Relaxed structures from a DFT study of an O vacancy near the interface of Al2O3 on As-terminated In0.5Ga0.5As(001)

They can include metastable forms and reference structures, such as a clean host or a free molecule. Learned potentials proposed many of the starting structures, and made any amorphous part.

A reaction's end (Al58As56Ga24H6In24O80), relaxed in r2SCAN:
248
Lattice="11.849 0 0 0 11.7451 0 -0.5169 -0.4714 31.2563" pbc="T T T"
As 0.94 0.739 0.234
As 7.943 2.085 0.225
As 4.138 4.709 0.192
As 8.127 7.741 0.264
As 10.658 4.831 0.399
H 5.245 5.734 0.382
As 0.677 6.502 0.49
As 3.491 9.363 0.635
As 9.618 9.7 0.636
In 11.815 2.758 1.572
In 5.81 8.72 1.564
Ga 2.666 11.471 1.612
Ga 8.538 0.005 1.741
In 5.735 2.942 1.682
Ga 2.635 5.711 1.9
Ga 9.021 5.934 1.863
In 11.706 8.607 1.891
As 4.129 1.3 3.018
As 10.1 1.381 3.113
As 7.405 4.412 3.117
As 4.204 7.183 3.182
As 7.28 10.169 3.214
As 1.44 4.11 3.302
As 1.415 10.127 3.309
As 10.155 7.276 3.52
Ga 8.711 2.824 4.583
In 5.684 11.659 4.647
Ga 2.873 2.716 4.683
In 5.737 5.713 4.7
Ga 2.833 8.631 4.68
In 11.608 11.613 4.676
In 11.746 5.638 4.785
Ga 8.677 8.742 4.779
As 1.453 1.28 6.134
As 7.355 1.349 6.089
As 4.16 10.136 6.147
As 4.201 4.188 6.174
As 10.057 4.213 6.164
As 1.489 7.171 6.176
As 7.317 7.212 6.175
As 10.07 10.165 6.215
Ga 8.703 -0.102 7.615
In 11.709 2.761 7.609
Ga 2.83 5.685 7.613
Ga 8.712 5.732 7.61
In 11.702 8.639 7.629
Ga 2.796 11.567 7.63
In 5.8 2.755 7.66
In 5.751 8.689 7.658
As 4.187 1.272 9.108
As 10.102 1.31 9.081
As 1.45 4.245 9.08
As 7.379 4.263 9.106
As 4.174 7.153 9.081
As 10.084 7.178 9.097
As 1.453 10.102 9.11
As 7.371 10.164 9.1
Ga 2.826 2.775 10.533
Ga 8.765 2.79 10.541
In -0.152 -0.16 10.557
In 5.793 -0.159 10.629
In 5.76 5.714 10.58
In 11.666 5.676 10.562
Ga 2.813 8.593 10.556
Ga 8.734 8.687 10.564
As 1.438 1.349 11.994
As 7.418 1.367 12.046
As 4.199 4.197 12.046
As 1.42 7.135 12.015
As 7.355 7.204 12.02
As 4.225 10.016 12.018
As 10.117 4.179 12.068
As 10.122 10.136 12.051
Ga 2.836 -0.184 13.323
Ga 8.704 5.692 13.424
Ga 8.815 -0.06 13.512
Ga 2.764 5.631 13.459
In -0.144 8.623 13.509
In -0.119 2.744 13.606
In 5.853 2.81 13.582
In 5.802 8.602 13.623
As 4.202 1.202 14.813
As 1.467 10.215 14.829
As 10.046 7.095 14.891
As 7.484 10.208 14.93
As 4.071 7.059 14.956
As 1.502 4.189 15.085
As 7.38 4.388 15.077
As 10.175 1.309 15.166
Ga 2.904 8.823 16.265
In 5.7 -0.246 16.389
Ga 2.83 2.466 16.427
In -0.139 5.75 16.414
Ga 8.852 8.707 16.362
Ga 8.814 2.959 16.512
In 5.577 5.649 16.613
In -0.055 11.468 16.637
As 0.833 7.942 17.51
As 6.623 7.895 17.577
As 7.361 1.389 17.746
H 8.46 0.345 17.757
As 2.149 0.539 17.807
As 4.546 3.489 17.832
As 4.692 9.56 17.873
As 10.703 9.4 17.977
As 10.2 4.509 18.135
H 1.173 7.61 18.95
H 7.506 4.768 19.087
Al 2.959 4.004 19.454
O 9.596 -0.263 19.737
Al -0.165 3.714 19.846
O 1.36 4.697 19.763
Al 8.655 5.571 19.834
H 6.402 6.09 19.858
O -0.007 1.932 19.971
Al 6.777 7.929 19.991
Al 1.577 1.05 20.089
Al 7.447 1.807 20.158
O 6.873 9.685 20.206
O 4.482 0.424 20.277
O 8.552 7.365 20.426
Al 10.386 1.039 20.49
O 9.133 2.336 20.503
Al 8.287 10.716 20.517
O 3.72 5.221 20.598
Al 5.583 10.911 20.648
Al 4.476 2.045 20.704
O 2.694 2.54 20.662
O 6.084 2.833 20.696
O 7.103 0.232 20.945
Al 2.031 5.876 21.049
Al 5.287 5.904 20.995
O 5.341 7.657 21.204
O 1.151 -0.124 21.29
O 2.538 7.55 21.414
O 8.705 4.957 21.55
O 11.116 3.858 21.568
O 0.294 6.405 21.62
Al 9.77 8.221 21.613
O 11.477 8.908 21.845
O 9.064 9.85 21.854
Al 9.312 3.333 21.991
O 4.651 10.145 22.025
Al 3.972 8.458 22.066
O 10.487 0.716 22.267
Al 6.154 3.372 22.432
O 6.209 5.19 22.368
Al 0.996 7.862 22.412
Al 0.617 10.412 22.363
O 4.384 2.713 22.468
O 1.922 4.792 22.51
O 7.769 2.584 22.63
Al 0.124 4.983 22.63
Al 2.67 3.223 22.705
Al 7.913 5.918 22.862
O 9.263 7.169 22.972
O 1.922 9.404 23.011
Al 9.702 10.811 23.212
Al 11.386 1.84 23.32
O 1.207 2.436 23.289
Al 4.755 11.041 23.593
O 5.862 0.792 23.738
O 10.076 3.001 23.655
O 4.027 7.757 23.737
O 11.382 10.715 23.823
O 8.444 0.025 23.982
Al 7.458 1.494 23.985
O 3.503 0.565 24.123
O 1.157 7.345 24.119
O 7.053 7.071 24.211
O 6.079 3.21 24.283
O 8.291 4.88 24.344
O 11.397 5.182 24.316
Al 4.609 1.998 24.415
O 6.091 10.044 24.362
O 9.014 9.442 24.503
O 3.186 3.327 24.597
Al 8.774 7.717 24.611
Al 2.529 8.595 24.589
Al 5.352 7.219 24.765
O 3.723 10.006 24.849
Al 9.918 4.295 24.88
Al 7.681 10.463 24.948
O -0.055 1.404 25
Al 6.652 4.68 25.079
Al 1.499 2.411 25.192
O 5.076 5.514 25.249
Al 0.772 6.087 25.328
Al -0.161 -0.281 25.394
Al 2.989 -0.261 25.673
O 7.872 1.682 25.78
Al 3.567 4.642 25.79
O 2.441 5.926 25.93
O 1.33 10.755 25.936
O 9.538 6.991 25.958
Al 5.285 9.874 25.987
O 4.915 2.013 26.243
O 0.948 3.709 26.221
O 2.424 1.332 26.284
O 5.301 8.115 26.302
O 2.212 8.458 26.344
O 9.828 3.466 26.432
O 10.285 0.044 26.471
Al 9.499 1.675 26.584
O 7.086 10.267 26.586
Al 6.535 2.361 26.738
O 6.806 4.127 26.724
O 0.265 6.718 26.913
O 4.394 11.147 26.87
Al 10.556 7.565 27.245
O 11.124 9.263 27.267
O 3.478 3.879 27.436
Al 1.116 9.575 27.358
Al 3.48 2.061 27.527
Al 2.116 6.992 27.482
Al 1.084 3.675 27.962
Al 5.186 7.635 28.035
Al 10.6 10.838 27.988
O 3.815 6.543 28.24
Al 9.67 3.718 28.287
Al 6.74 4.867 28.326
Al 7.667 10.03 28.253
O 9.358 1.941 28.355
O 6.878 2.04 28.404
O 6.572 6.601 28.415
O 8.388 8.478 28.368
O 0.44 11.15 28.373
O 1.83 2.153 28.614
Al 4.729 11.24 28.637
O 11.33 4.119 28.665
O 1.663 5.311 28.69
O 1.746 8.458 28.677
O 9.024 11.127 28.715
O 8.444 4.922 28.751
O 10.318 6.772 28.838
O 4.685 9.177 28.764
O 4.433 1.358 28.89
Al 3.6 4.906 28.965
O 6.523 11.189 29.001
Al 8.421 6.873 29.097
Al 7.975 0.821 29.191
O 5.406 4.114 29.189
O 2.953 11.05 29.172
Al 1.534 0.478 29.346
Al -0.108 5.743 29.342
Al 3.046 9.288 29.582
Al 5.653 2.375 29.687
H 9.533 9.422 30.464
